Relaxed crystal structures

Y2CuGa (Amm2), relaxed in r2SCAN:
{"group": "Amm2", "cell": {"a": 4.344, "b": 3.787, "c": 11.04}, "sites": [["Y", "2a", 0, 0, 0.14], ["Cu", "2a", 0, 0, 0.4281], ["Y", "2b", 0.5, 0, 0.8514], ["Ga", "2b", 0.5, 0, 0.5677]]}

YCuZn (Pnma), relaxed in r2SCAN:
{"group": "Pnma", "cell": {"a": 6.979, "b": 4.375, "c": 7.288}, "sites": [["Y", "4c", 0.0119, 0.25, 0.7032], ["Cu", "4c", 0.2976, 0.25, 0.413], ["Zn", "4c", 0.1855, 0.25, 0.0823]]}

YCuGe (P63/mmc), relaxed in r2SCAN:
{"group": "P6_3/mmc", "cell": {"a": 4.136, "c": 15.596}, "sites": [["Y", "2a", 0, 0, 0], ["Y", "2b", 0, 0, 0.25], ["Cu", "4f", "1/3", "2/3", 0.1293], ["Ge", "4f", "2/3", "1/3", 0.1217]]}

Y4Cu5Ge3 (P-6m2), relaxed in r2SCAN:
{"group": "P-6m2", "cell": {"a": 4.173, "c": 15.066}, "sites": [["Y", "2g", 0, 0, 0.1212], ["Y", "2g", 0, 0, 0.3733], ["Cu", "1c", "1/3", "2/3", 0], ["Cu", "1d", "1/3", "2/3", 0.5], ["Cu", "1e", "2/3", "1/3", 0], ["Cu", "2i", "2/3", "1/3", 0.2377], ["Ge", "1f", "2/3", "1/3", 0.5], ["Ge", "2h", "1/3", "2/3", 0.2485]]}

YCuSn (P63/mmc), relaxed in r2SCAN:
{"group": "P6_3/mmc", "cell": {"a": 4.492, "c": 14.888}, "sites": [["Y", "2a", 0, 0, 0], ["Y", "2b", 0, 0, 0.25], ["Cu", "4f", "1/3", "2/3", 0.1144], ["Sn", "4f", "2/3", "1/3", 0.1226]]}

YCuSn (P63/mmc), relaxed in r2SCAN:
{"group": "P6_3/mmc", "cell": {"a": 4.466, "c": 7.595}, "sites": [["Y", "2a", 0, 0, 0], ["Cu", "2c", "1/3", "2/3", 0.25], ["Sn", "2d", "1/3", "2/3", 0.75]]}

YCuSn (P3m1), relaxed in r2SCAN:
{"group": "P3m1", "cell": {"a": 4.489, "c": 11.179}, "sites": [["Y", "1a", 0, 0, 0], ["Y", "1a", 0, 0, 0.3362], ["Y", "1a", 0, 0, 0.6647], ["Cu", "1b", "1/3", "2/3", 0.2104], ["Sn", "1c", "2/3", "1/3", 0.1613], ["Cu", "1c", "2/3", "1/3", 0.5449], ["Sn", "1b", "1/3", "2/3", 0.4902], ["Cu", "1b", "1/3", "2/3", 0.8346], ["Sn", "1c", "2/3", "1/3", 0.8203]]}
